Relaxed structures: Pm-3m NiAl(110) on P63/mmc La(0001)

14 cells of NiAl(110) on 13 of La(0001), with [1-11] along [5-4-10]; the film is strained by +0.4% and −2.5% in the plane and +1.1% along its normal. The learned potential PET-MAD placed the film on the substrate, for up to three pairs of terminations. DFT then relaxed up to 6 Å on each side of the interface, with the rest of the substrate held and the rest of the film rigid, and the same atoms of each slab alone.

The strained slab of Pm-3m NiAl(110) alone (84 Al and 84 Ni atoms), relaxed in r2SCAN+rVV10:
168
Lattice="-1.8751 9.7435 0 -15.0011 -6.4957 0 0 0 24" pbc="T T F"
Al -14.101 -5.464 6.799
Al -9.949 -2.912 6.799
Al -12.493 -1.752 6.799
Al -15.038 -0.592 6.799
Al -5.797 -0.36 6.799
Al -8.341 0.8 6.799
Al -10.886 1.96 6.799
Al -1.644 2.192 6.799
Al -13.431 3.12 6.799
Al -4.189 3.351 6.799
Al -6.734 4.511 6.799
Al -9.279 5.671 6.799
Al -2.582 7.063 6.799
Al -5.127 8.223 6.799
Ni -12.025 -4.188 7.005
Ni -14.57 -3.028 7.005
Ni -7.873 -1.636 7.005
Ni -10.418 -0.476 7.005
Ni -1.176 -0.244 7.005
Ni -12.962 0.684 7.005
Ni -3.721 0.916 7.005
Ni -15.507 1.844 7.005
Ni -6.265 2.076 7.005
Ni -8.81 3.236 7.005
Ni -11.355 4.395 7.005
Ni -2.113 4.628 7.005
Ni -4.658 5.787 7.005
Ni -7.203 6.947 7.005
Al -13.297 -3.609 8.936
Ni -8.676 -3.493 8.94
Ni -11.221 -2.333 8.94
Al -6.601 -2.217 8.936
Ni -13.766 -1.173 8.94
Al -9.145 -1.057 8.936
Ni -4.524 -0.941 8.94
Al -11.69 0.103 8.936
Ni -7.069 0.219 8.94
Al -2.449 0.335 8.936
Al -14.235 1.263 8.936
Ni -9.614 1.379 8.94
Al -4.993 1.495 8.936
Ni -0.372 1.611 8.94
Ni -12.159 2.539 8.94
Al -7.538 2.655 8.936
Ni -2.917 2.771 8.94
Ni -14.704 3.699 8.94
Al -10.083 3.815 8.936
Ni -5.462 3.931 8.94
Al -0.841 4.047 8.936
Al -12.628 4.975 8.936
Ni -8.007 5.091 8.94
Al -3.386 5.207 8.936
Al -5.931 6.367 8.936
Ni -1.31 6.483 8.94
Ni -3.855 7.643 8.94
Al -1.779 8.919 8.936
Al -14.101 -5.465 10.977
Ni -12.025 -4.189 10.96
Ni -14.57 -3.029 10.959
Al -9.949 -2.913 10.977
Al -12.494 -1.753 10.977
Ni -7.873 -1.637 10.96
Al -15.039 -0.593 10.977
Ni -10.418 -0.477 10.96
Al -5.797 -0.361 10.977
Ni -1.176 -0.245 10.96
Ni -12.963 0.683 10.96
Al -8.342 0.799 10.977
Ni -3.721 0.915 10.96
Ni -15.508 1.843 10.96
Al -10.887 1.959 10.977
Ni -6.266 2.075 10.96
Al -1.645 2.191 10.977
Al -13.431 3.119 10.977
Ni -8.811 3.234 10.96
Al -4.19 3.351 10.977
Ni -11.355 4.394 10.959
Al -6.735 4.511 10.977
Ni -2.114 4.626 10.96
Al -9.279 5.67 10.977
Ni -4.659 5.786 10.959
Ni -7.203 6.946 10.959
Al -2.582 7.062 10.977
Al -5.127 8.222 10.977
Al -13.298 -3.609 13.012
Ni -8.676 -3.493 13.021
Ni -11.221 -2.334 13.021
Al -6.601 -2.217 13.012
Ni -13.766 -1.174 13.021
Al -9.146 -1.057 13.012
Ni -4.524 -0.942 13.021
Al -11.691 0.103 13.012
Ni -7.069 0.218 13.021
Al -2.449 0.335 13.012
Al -14.235 1.263 13.012
Ni -9.614 1.378 13.021
Al -4.994 1.495 13.012
Ni -0.372 1.61 13.021
Ni -12.159 2.538 13.021
Al -7.538 2.655 13.012
Ni -2.917 2.77 13.021
Ni -14.704 3.698 13.021
Al -10.083 3.814 13.012
Ni -5.462 3.93 13.021
Al -0.842 4.046 13.012
Al -12.628 4.974 13.012
Ni -8.007 5.09 13.021
Al -3.386 5.207 13.012
Al -5.931 6.366 13.012
Ni -1.31 6.482 13.021
Ni -3.855 7.642 13.021
Al -1.779 8.918 13.012
Ni -12.026 -4.189 15.01
Ni -14.571 -3.029 15.01
Ni -7.874 -1.637 15.01
Ni -10.419 -0.477 15.01
Ni -1.177 -0.245 15.01
Ni -12.963 0.683 15.01
Ni -3.722 0.915 15.01
Ni -15.508 1.843 15.01
Ni -6.266 2.075 15.01
Ni -8.811 3.235 15.01
Ni -11.356 4.395 15.01
Ni -2.114 4.627 15.01
Ni -4.659 5.787 15.01
Ni -7.204 6.947 15.01
Al -14.101 -5.464 15.06
Al -9.949 -2.912 15.06
Al -12.494 -1.752 15.06
Al -15.039 -0.592 15.06
Al -5.797 -0.36 15.06
Al -8.342 0.799 15.06
Al -10.887 1.96 15.06
Al -1.645 2.192 15.06
Al -13.432 3.119 15.06
Al -4.19 3.351 15.06
Al -6.735 4.511 15.06
Al -9.28 5.671 15.06
Al -2.583 7.063 15.06
Al -5.128 8.223 15.06
Ni -8.674 -3.488 17.005
Ni -11.219 -2.328 17.005
Ni -13.764 -1.168 17.005
Ni -4.522 -0.936 17.005
Ni -7.067 0.224 17.005
Ni -9.612 1.384 17.005
Ni -0.37 1.616 17.005
Ni -12.157 2.544 17.005
Ni -2.915 2.776 17.005
Ni -14.702 3.704 17.005
Ni -5.46 3.936 17.005
Ni -8.005 5.096 17.005
Ni -1.308 6.487 17.005
Ni -3.853 7.647 17.005
Al -13.296 -3.603 17.148
Al -6.599 -2.211 17.148
Al -9.144 -1.051 17.148
Al -11.689 0.109 17.148
Al -2.447 0.341 17.148
Al -14.234 1.269 17.148
Al -4.992 1.501 17.148
Al -7.537 2.66 17.148
Al -10.082 3.821 17.148
Al -0.84 4.053 17.148
Al -12.626 4.98 17.148
Al -3.385 5.212 17.148
Al -5.929 6.372 17.148
Al -1.777 8.924 17.148
